Relaxed structures: P21/c ZnAs2(100) on I-42d ZnSiAs2(100)

2 cells of ZnAs2(100) on 2 of ZnSiAs2(100), with [01-1] along [001]; the film is strained by +2.4% and −2.5% in the plane and +0.1% along its normal. The learned potential PET-MAD placed the film on the substrate, for up to three pairs of terminations. DFT then relaxed up to 6 Å on each side of the interface, with the rest of the substrate held and the rest of the film rigid, and the same atoms of each slab alone.

The interface (160 As, 32 Si and 80 Zn atoms), relaxed in r2SCAN+rVV10:
272
Lattice="0 10.9018 0 -11.1835 0 0 0 0 64" pbc="T T F"
As -10.096 0.588 7.412
As -4.504 0.588 7.412
As -6.362 9.709 7.565
As -0.771 9.709 7.565
Si -8.329 10.704 8.889
Si -2.737 10.704 8.889
Si -10.786 8.126 9.043
Si -5.194 8.126 9.043
Zn -10.824 2.205 9.07
Zn -5.232 2.205 9.07
Zn -9.072 6.354 9.202
Zn -3.48 6.354 9.202
As -7.163 1.402 10.226
As -1.571 1.402 10.226
As -9.79 4.137 10.238
As -4.199 4.137 10.238
As -6.874 6.88 10.211
As -1.282 6.88 10.211
As -9.643 9.562 10.483
As -4.051 9.562 10.483
Si -5.64 5.436 11.637
Si -0.049 5.436 11.637
Zn -5.65 0.068 11.676
Zn -0.058 0.068 11.676
Si -8.411 2.779 11.663
Si -2.819 2.779 11.663
Zn -8.3 8.112 11.771
Zn -2.709 8.112 11.771
As -6.99 4.088 13.01
As -1.398 4.088 13.01
As -9.715 1.363 13.08
As -4.123 1.363 13.08
As -9.856 6.814 13.08
As -4.264 6.814 13.08
As -6.99 9.539 13.151
As -1.398 9.539 13.151
Si -8.388 0 14.478
Si -2.796 0 14.478
Zn -5.592 2.725 14.478
Zn 0 2.725 14.478
Zn -8.388 5.451 14.478
Zn -2.796 5.451 14.478
Si -5.592 8.176 14.478
Si 0 8.176 14.478
As -9.786 9.539 15.806
As -4.194 9.539 15.806
As -7.06 1.363 15.876
As -1.468 1.363 15.876
As -9.786 4.088 15.947
As -4.194 4.088 15.947
As -6.919 6.814 15.876
As -1.327 6.814 15.876
Zn -5.592 0 17.274
Zn 0 0 17.274
Si -8.388 2.725 17.274
Si -2.796 2.725 17.274
Si -5.592 5.451 17.274
Si 0 5.451 17.274
Zn -8.388 8.176 17.274
Zn -2.796 8.176 17.274
As -6.99 4.088 18.601
As -1.398 4.088 18.601
As -9.715 1.363 18.672
As -4.123 1.363 18.672
As -9.856 6.814 18.672
As -4.264 6.814 18.672
As -6.99 9.539 18.742
As -1.398 9.539 18.742
Si -8.388 0 20.07
Si -2.796 0 20.07
Zn -5.592 2.725 20.07
Zn 0 2.725 20.07
Zn -8.388 5.451 20.07
Zn -2.796 5.451 20.07
Si -5.592 8.176 20.07
Si 0 8.176 20.07
As -9.786 9.539 21.397
As -4.194 9.539 21.397
As -7.06 1.363 21.468
As -1.468 1.363 21.468
As -9.786 4.088 21.538
As -4.194 4.088 21.538
As -6.919 6.814 21.468
As -1.327 6.814 21.468
Zn -5.592 0 22.866
Zn 0 0 22.866
Si -8.388 2.725 22.866
Si -2.796 2.725 22.866
Si -5.592 5.451 22.866
Si 0 5.451 22.866
Zn -8.388 8.176 22.866
Zn -2.796 8.176 22.866
As -7.023 4.098 24.168
As -1.395 4.083 24.175
As -4.293 6.883 24.242
As -9.658 1.293 24.294
As -4.051 1.276 24.285
As -9.857 6.876 24.265
As -6.979 9.501 24.331
As -1.391 9.548 24.338
Zn -5.726 2.563 25.498
Zn -2.726 5.58 25.547
Zn -0.074 2.617 25.586
Zn -8.342 5.554 25.624
Si -5.558 8.245 25.711
Si -11.128 8.301 25.686
Si -8.306 10.821 25.728
Si -2.752 10.807 25.774
As -4.302 4.12 26.628
As -9.832 4.102 26.862
As -1.268 6.924 27.022
As -6.993 1.271 27.128
As -6.856 6.841 27.123
As -1.463 1.345 27.185
As -9.858 9.711 27.177
As -4.333 9.669 27.16
Si -3.216 2.658 28.086
Si -8.637 2.572 28.198
Si -0.086 5.316 28.242
Zn -8.724 7.846 28.245
Zn -3.212 7.776 28.154
Si -5.537 5.237 28.268
Zn -10.583 1.166 28.721
Zn -5.272 1.861 29.073
As -2.046 4.359 29.242
As -6.938 3.682 29.493
As -3.833 6.05 29.78
As -9.785 6.251 29.84
Zn -8.445 4.636 31.147
As -5.9 7.395 31.24
As -4.863 1.048 31.337
As -0.114 1.786 31.26
Zn -1.788 3.575 31.445
As -0.119 7.373 31.378
Zn -7.529 9.094 31.754
Zn -3.216 10.256 31.79
As -3.839 2.872 32.631
As -9.577 2.958 32.584
As -6.666 0.218 32.734
As -1.183 0.195 32.749
As -1.142 5.565 32.727
As -6.9 5.714 32.688
As -4.164 8.279 32.735
As -9.6 8.416 32.799
Zn -5.37 4.305 34.019
Zn -8.172 1.626 34.085
Zn -2.59 6.933 34.124
As -2.554 1.558 34.244
As -10.874 4.304 34.178
Zn -10.974 9.784 34.238
As -8.214 7.014 34.251
As -5.391 9.736 34.285
As -9.515 0.224 35.505
As -6.783 2.981 35.474
As -3.98 5.601 35.501
As -1.243 8.392 35.488
Zn -1.149 2.975 35.589
Zn -6.816 8.383 35.644
Zn -3.965 0.213 35.654
Zn -9.565 5.644 35.674
As -10.902 1.508 37.016
As -5.5 1.603 37.021
As -5.31 6.959 37.016
As -11.092 7.054 37.021
As -8.087 4.277 37.058
As -2.644 4.333 37.059
As -2.495 9.727 37.058
As -8.236 9.784 37.059
Zn -7.369 0.758 38.411
As -9.148 2.513 38.378
As -4.435 3.337 38.378
Zn -6.191 5.115 38.41
Zn -1.777 6.209 38.411
As -3.557 7.964 38.378
As -10.027 8.788 38.378
Zn -0.599 10.566 38.41
As -1.62 0.628 40.416
Zn -3.406 2.378 40.383
Zn -10.176 3.475 40.382
As -0.745 5.253 40.414
As -7.212 6.078 40.416
Zn -8.998 7.829 40.383
Zn -4.584 8.926 40.382
As -6.337 10.704 40.414
As -8.276 4.313 41.731
As -2.536 4.253 41.733
As -8.127 9.704 41.733
As -2.684 9.764 41.731
As -5.273 1.534 41.774
As -11.048 1.633 41.777
As -10.865 6.985 41.774
As -5.456 7.084 41.777
Zn -6.787 2.935 43.144
Zn -1.196 8.386 43.144
Zn -9.58 0.195 43.157
Zn -3.988 5.646 43.157
As -3.969 0.175 43.314
As -1.217 2.958 43.308
As -9.561 5.626 43.314
As -6.809 8.409 43.308
As -8.206 1.591 44.534
As -5.364 4.26 44.539
As -2.614 7.042 44.534
As -10.956 9.711 44.539
Zn -2.593 1.572 44.688
Zn -10.98 4.287 44.705
Zn -8.185 7.023 44.688
Zn -5.389 9.738 44.705
As -1.118 0.143 46.071
As -6.9 0.238 46.076
As -9.487 2.912 46.114
As -4.044 2.968 46.114
As -6.71 5.594 46.071
As -1.308 5.689 46.076
As -9.636 8.419 46.114
As -3.896 8.363 46.114
As -10.549 1.148 47.434
As -5.835 1.972 47.433
As -4.957 6.599 47.434
As -0.243 7.423 47.433
Zn -7.591 3.75 47.465
Zn -3.177 4.844 47.466
Zn -1.999 9.201 47.465
Zn -8.769 10.295 47.466
Zn -4.806 1.013 49.439
Zn -0.393 2.11 49.437
Zn -10.398 6.464 49.439
Zn -5.985 7.561 49.437
As -2.145 3.888 49.469
As -8.612 4.714 49.471
As -7.737 9.339 49.469
As -3.02 10.165 49.471
As -6.673 0.169 50.829
As -1.265 0.268 50.832
As -9.676 2.948 50.786
As -3.936 2.888 50.788
As -1.082 5.62 50.829
As -6.856 5.719 50.832
As -9.528 8.339 50.788
As -4.084 8.399 50.786
Zn -8.189 1.584 52.161
Zn -5.366 4.291 52.176
Zn -2.597 7.035 52.161
Zn -10.958 9.742 52.176
As -2.625 1.587 52.374
As -10.959 4.261 52.38
As -8.217 7.038 52.374
As -5.367 9.712 52.38
As -9.604 0.245 53.568
As -6.753 2.906 53.557
As -4.012 5.696 53.568
As -1.162 8.357 53.557
Zn -4.002 0.208 53.762
Zn -1.199 2.92 53.754
Zn -9.594 5.659 53.762
Zn -6.791 8.37 53.754
As -8.082 4.281 55.114
As -2.647 4.346 55.123
As -2.49 9.732 55.114
As -8.239 9.796 55.123
As -10.955 1.535 55.172
As -5.475 1.559 55.165
As -11.067 7.01 55.165
As -5.363 6.986 55.172
Zn -8.769 2.151 56.062
Zn -4.808 3.715 56.063
Zn -3.178 7.602 56.062
Zn -10.399 9.166 56.063
As -7.124 0.473 56.616
As -6.482 5.365 56.62
As -1.532 5.924 56.616
As -0.891 10.816 56.62

The strained slab of P21/c ZnAs2(100) alone (96 As and 48 Zn atoms), relaxed in r2SCAN+rVV10:
144
Lattice="0 10.9018 0 -11.1835 0 0 0 0 38.4" pbc="T T F"
As -5.02 1.314 6.491
As -0.1 1.895 6.494
As -10.612 6.765 6.493
As -5.691 7.346 6.492
Zn -1.784 3.56 7.034
Zn -8.961 5.067 7.031
Zn -7.375 9.011 7.033
Zn -3.37 10.518 7.031
As -6.676 0.25 7.942
As -1.199 0.258 7.931
As -6.79 5.71 7.931
As -1.085 5.701 7.943
As -3.91 2.871 8.006
As -9.701 2.971 8.015
As -9.501 8.323 8.006
As -4.11 8.422 8.015
Zn -8.173 1.584 9.376
Zn -5.373 4.311 9.38
Zn -2.582 7.035 9.376
Zn -10.965 9.762 9.38
As -2.554 1.515 9.542
As -8.146 6.966 9.542
As -11.029 4.342 9.554
As -5.437 9.793 9.555
As -9.54 0.192 10.764
As -6.802 2.973 10.759
As -3.949 5.643 10.764
As -1.211 8.424 10.759
Zn -3.986 0.195 10.947
Zn -1.212 2.934 10.927
Zn -9.578 5.646 10.947
Zn -6.804 8.385 10.927
As -10.899 1.517 12.293
As -5.498 1.612 12.298
As -8.085 4.285 12.335
As -2.642 4.341 12.335
As -5.308 6.968 12.293
As -11.089 7.063 12.298
As -2.493 9.736 12.335
As -8.233 9.792 12.335
Zn -7.366 0.767 13.687
As -9.146 2.522 13.655
As -4.433 3.346 13.654
Zn -6.188 5.124 13.686
Zn -1.774 6.218 13.687
As -3.554 7.973 13.655
As -10.024 8.797 13.654
Zn -0.597 10.575 13.686
As -1.617 0.636 15.692
Zn -3.404 2.387 15.66
Zn -10.174 3.484 15.659
As -0.743 5.262 15.691
As -7.209 6.087 15.692
Zn -8.995 7.838 15.66
Zn -4.582 8.935 15.659
As -6.334 10.713 15.691
As -8.273 4.322 17.008
As -2.533 4.262 17.01
As -8.125 9.712 17.01
As -2.681 9.773 17.008
As -5.271 1.543 17.05
As -11.046 1.641 17.053
As -10.863 6.994 17.05
As -5.454 7.092 17.053
Zn -9.578 0.204 18.434
Zn -6.785 2.944 18.421
Zn -3.986 5.655 18.434
Zn -1.193 8.395 18.421
As -3.967 0.184 18.591
As -1.215 2.967 18.585
As -9.559 5.635 18.591
As -6.807 8.418 18.585
As -8.204 1.6 19.81
As -5.361 4.269 19.816
As -2.612 7.051 19.81
As -10.953 9.72 19.816
Zn -2.591 1.581 19.965
Zn -10.978 4.296 19.981
Zn -8.182 7.032 19.965
Zn -5.386 9.747 19.981
As -1.116 0.152 21.348
As -6.708 5.602 21.348
As -6.898 0.247 21.353
As -9.485 2.92 21.39
As -4.042 2.977 21.39
As -1.306 5.698 21.353
As -9.633 8.427 21.39
As -3.893 8.371 21.39
As -10.546 1.157 22.71
As -5.833 1.981 22.71
Zn -7.588 3.759 22.741
Zn -3.175 4.853 22.742
As -4.955 6.608 22.71
As -0.241 7.432 22.71
Zn -1.997 9.21 22.741
Zn -8.766 10.303 22.742
Zn -4.804 1.022 24.715
Zn -0.391 2.119 24.714
As -2.143 3.897 24.746
As -8.609 4.722 24.747
Zn -10.396 6.473 24.715
Zn -5.982 7.57 24.714
As -7.734 9.348 24.746
As -3.018 10.173 24.747
As -6.671 0.178 26.106
As -1.262 0.277 26.109
As -3.934 2.897 26.065
As -9.673 2.957 26.063
As -1.079 5.629 26.106
As -6.854 5.727 26.109
As -9.525 8.348 26.065
As -4.082 8.408 26.063
Zn -8.186 1.593 27.438
Zn -2.595 7.044 27.438
Zn -5.364 4.3 27.453
Zn -10.956 9.751 27.453
As -2.623 1.596 27.651
As -10.956 4.269 27.656
As -8.214 7.047 27.651
As -5.364 9.72 27.656
As -9.601 0.254 28.845
As -6.751 2.914 28.834
As -4.01 5.705 28.845
As -1.159 8.365 28.834
Zn -4 0.217 29.039
Zn -1.197 2.928 29.031
Zn -9.591 5.668 29.039
Zn -6.789 8.379 29.031
As -10.952 1.544 30.449
As -5.473 1.568 30.441
As -8.079 4.289 30.391
As -2.645 4.354 30.399
As -11.064 7.019 30.441
As -5.361 6.995 30.449
As -2.487 9.74 30.391
As -8.237 9.805 30.399
Zn -8.767 2.16 31.339
Zn -4.805 3.724 31.34
Zn -3.175 7.611 31.339
Zn -10.397 9.174 31.34
As -7.122 0.482 31.893
As -6.48 5.374 31.897
As -1.53 5.933 31.893
As -0.888 10.825 31.897
